Relaxed point defects in VC (Fm-3m)

Each is one defect in a periodic cell, named by the atoms that it adds and removes. Nearby atoms may have rearranged, and its site needn't be the most stable one. Unless it was free, the lattice is the bulk crystal's, which may come from another functional.

One interstitial H atom (C8HV8), relaxed in r2SCAN with the lattice free:
17
Lattice="4.1661 -0.0195 -4.1661 -4.1661 -4.1661 -0.0195 -0.0195 4.1661 -4.1661" pbc="T T T"
V -0.005 -2.105 -6.261
C -0.008 -0.022 -6.258
V -0.007 2.079 -6.259
V 2.086 -0.014 -6.194
C 2.069 2.066 -6.246
H -1.481 0.605 -4.785
C -0.001 -2.1 -4.168
C 2.1 0 -4.18
V 4.114 -0.014 -4.166
V 2.086 2.014 -4.166
C -0.008 2.078 -4.158
V 2.051 -1.975 -4.131
C -2.134 -0.048 -4.131
V 0.125 -0.049 -4.131
V 2.051 -0.049 -2.205
C -2.088 -2.088 -2.091
C -0.001 -0.011 -2.079
